Relaxed structures from a DFT study of atomic O adsorbed on Si-terminated NiSi2(111)

They can include metastable forms and reference structures, such as a clean host or a free molecule. Learned potentials proposed many of the starting structures, and made any amorphous part.

A slab (Ni36OSi72), relaxed in rev-vdW-DF2 with the first 54 atoms held:
109
Lattice="11.5344 0 0 -5.7672 9.9891 0 0 0 25" pbc="T T F"
Si 0 2.22 6
Si 3.845 2.22 6
Si 7.69 2.22 6
Si -1.922 5.55 6
Si 1.922 5.55 6
Si 5.767 5.55 6
Si -3.845 8.879 6
Si 0 8.879 6
Si 3.845 8.879 6
Ni 1.922 1.11 6.785
Ni 5.767 1.11 6.785
Ni 9.612 1.11 6.785
Ni 0 4.44 6.785
Ni 3.845 4.44 6.785
Ni 7.69 4.44 6.785
Ni -1.922 7.769 6.785
Ni 1.922 7.769 6.785
Ni 5.767 7.769 6.785
Si 0 0 7.57
Si 3.845 0 7.57
Si 7.69 0 7.57
Si -1.922 3.33 7.57
Si 1.922 3.33 7.57
Si 5.767 3.33 7.57
Si -3.845 6.659 7.57
Si 0 6.659 7.57
Si 3.845 6.659 7.57
Si 1.922 1.11 9.139
Si 5.767 1.11 9.139
Si 9.612 1.11 9.139
Si 0 4.44 9.139
Si 3.845 4.44 9.139
Si 7.69 4.44 9.139
Si -1.922 7.769 9.139
Si 1.922 7.769 9.139
Si 5.767 7.769 9.139
Ni 0 0 9.924
Ni 3.845 0 9.924
Ni 7.69 0 9.924
Ni -1.922 3.33 9.924
Ni 1.922 3.33 9.924
Ni 5.767 3.33 9.924
Ni -3.845 6.659 9.924
Ni 0 6.659 9.924
Ni 3.845 6.659 9.924
Si 0 2.22 10.709
Si 3.845 2.22 10.709
Si 7.69 2.22 10.709
Si -1.922 5.55 10.709
Si 1.922 5.55 10.709
Si 5.767 5.55 10.709
Si -3.845 8.879 10.709
Si 0 8.879 10.709
Si 3.845 8.879 10.709
Si -1.892 3.314 12.275
Si 1.95 3.314 12.277
Si 5.801 3.311 12.269
Si -3.808 6.638 12.277
Si 0.028 6.641 12.275
Si 3.874 6.643 12.271
Si -5.738 9.972 12.271
Si -1.889 9.969 12.269
Si 1.955 9.97 12.273
Ni 3.885 2.197 13.039
Ni 0.028 2.203 13.059
Ni 7.724 2.201 13.061
Ni -1.881 5.526 13.081
Ni 1.951 5.534 13.059
Ni 5.797 5.529 13.06
Ni -3.812 8.864 13.061
Ni 0.034 8.859 13.061
Ni 3.878 8.86 13.066
Si 1.956 1.1 13.854
Si 5.807 1.087 13.851
Si 9.653 1.091 13.863
Si 0.041 4.416 13.9
Si 3.871 4.416 13.854
Si 7.722 4.42 13.858
Si 1.959 7.743 13.863
Si 5.804 7.748 13.857
Si -1.889 7.751 13.858
Si 0.052 2.198 15.441
Si 3.951 2.159 15.407
Si 7.757 2.194 15.441
Si 1.968 5.516 15.441
Si 5.796 5.52 15.446
Si 0.056 8.834 15.441
Si 3.906 8.844 15.448
Si -3.804 8.869 15.446
Si -1.88 5.525 15.471
Ni 1.993 1.116 16.155
Ni 5.855 1.059 16.159
Ni 9.677 1.073 16.161
Ni 0.018 4.429 16.185
Ni 3.876 4.375 16.155
Ni 7.715 4.413 16.158
Ni 1.987 7.731 16.161
Ni 5.816 7.742 16.163
Ni -1.887 7.761 16.158
Si 3.895 0 16.891
Si 5.793 3.287 16.891
Si 9.623 3.289 16.927
Si -3.802 6.635 16.875
Si 3.896 6.606 16.916
Si 0.042 6.67 16.927
Si 1.993 9.948 16.867
Si -5.695 9.972 16.917
Si 2.019 3.274 17.026
O 0.954 3.89 18.048

A slab (Ni36OSi72), relaxed in rev-vdW-DF2 with the first 54 atoms held:
109
Lattice="11.5344 0 0 -5.7672 9.9891 0 0 0 25" pbc="T T F"
Si 0 2.22 6
Si 3.845 2.22 6
Si 7.69 2.22 6
Si -1.922 5.55 6
Si 1.922 5.55 6
Si 5.767 5.55 6
Si -3.845 8.879 6
Si 0 8.879 6
Si 3.845 8.879 6
Ni 1.922 1.11 6.785
Ni 5.767 1.11 6.785
Ni 9.612 1.11 6.785
Ni 0 4.44 6.785
Ni 3.845 4.44 6.785
Ni 7.69 4.44 6.785
Ni -1.922 7.769 6.785
Ni 1.922 7.769 6.785
Ni 5.767 7.769 6.785
Si 0 0 7.57
Si 3.845 0 7.57
Si 7.69 0 7.57
Si -1.922 3.33 7.57
Si 1.922 3.33 7.57
Si 5.767 3.33 7.57
Si -3.845 6.659 7.57
Si 0 6.659 7.57
Si 3.845 6.659 7.57
Si 1.922 1.11 9.139
Si 5.767 1.11 9.139
Si 9.612 1.11 9.139
Si 0 4.44 9.139
Si 3.845 4.44 9.139
Si 7.69 4.44 9.139
Si -1.922 7.769 9.139
Si 1.922 7.769 9.139
Si 5.767 7.769 9.139
Ni 0 0 9.924
Ni 3.845 0 9.924
Ni 7.69 0 9.924
Ni -1.922 3.33 9.924
Ni 1.922 3.33 9.924
Ni 5.767 3.33 9.924
Ni -3.845 6.659 9.924
Ni 0 6.659 9.924
Ni 3.845 6.659 9.924
Si 0 2.22 10.709
Si 3.845 2.22 10.709
Si 7.69 2.22 10.709
Si -1.922 5.55 10.709
Si 1.922 5.55 10.709
Si 5.767 5.55 10.709
Si -3.845 8.879 10.709
Si 0 8.879 10.709
Si 3.845 8.879 10.709
Si -1.891 3.311 12.274
Si 1.955 3.312 12.273
Si 5.799 3.311 12.28
Si -3.815 6.64 12.274
Si 0.031 6.641 12.282
Si 3.876 6.64 12.273
Si -5.735 9.97 12.265
Si -1.89 9.973 12.274
Si 1.954 9.971 12.274
Ni 0.035 2.196 13.058
Ni 3.876 2.199 13.062
Ni 7.727 2.198 13.063
Ni -1.892 5.528 13.058
Ni 1.959 5.528 13.056
Ni 5.8 5.533 13.062
Ni -3.813 8.861 13.057
Ni 0.034 8.864 13.058
Ni 3.883 8.861 13.058
Si 0.036 4.425 13.845
Si -1.882 7.746 13.844
Si 1.953 7.746 13.845
Si 1.956 1.087 13.861
Si 5.803 1.087 13.861
Si 9.65 1.088 13.862
Si 3.879 4.42 13.859
Si 7.727 4.42 13.861
Si 5.804 7.751 13.861
Si 0.056 2.184 15.439
Si 3.895 2.183 15.447
Si 7.753 2.183 15.449
Si 5.824 5.525 15.447
Si 3.904 8.849 15.439
Si -3.796 8.851 15.439
Si -1.862 5.52 15.467
Si 1.975 5.519 15.465
Si 0.056 8.841 15.467
Ni 0.057 4.394 16.117
Ni -1.882 7.746 16.115
Ni 1.99 7.743 16.117
Ni 1.976 1.077 16.17
Ni 5.824 1.086 16.159
Ni 9.67 1.076 16.171
Ni 3.91 4.402 16.158
Ni 7.739 4.402 16.159
Ni 5.822 7.739 16.17
Si -1.856 3.312 16.899
Si 1.967 3.311 16.898
Si 5.822 3.298 16.867
Si -3.775 6.631 16.896
Si 3.883 6.63 16.898
Si -1.863 9.943 16.896
Si 1.971 9.941 16.899
Si -5.713 9.957 16.873
Si 0.056 6.627 17.05
O 0.036 6.638 18.604
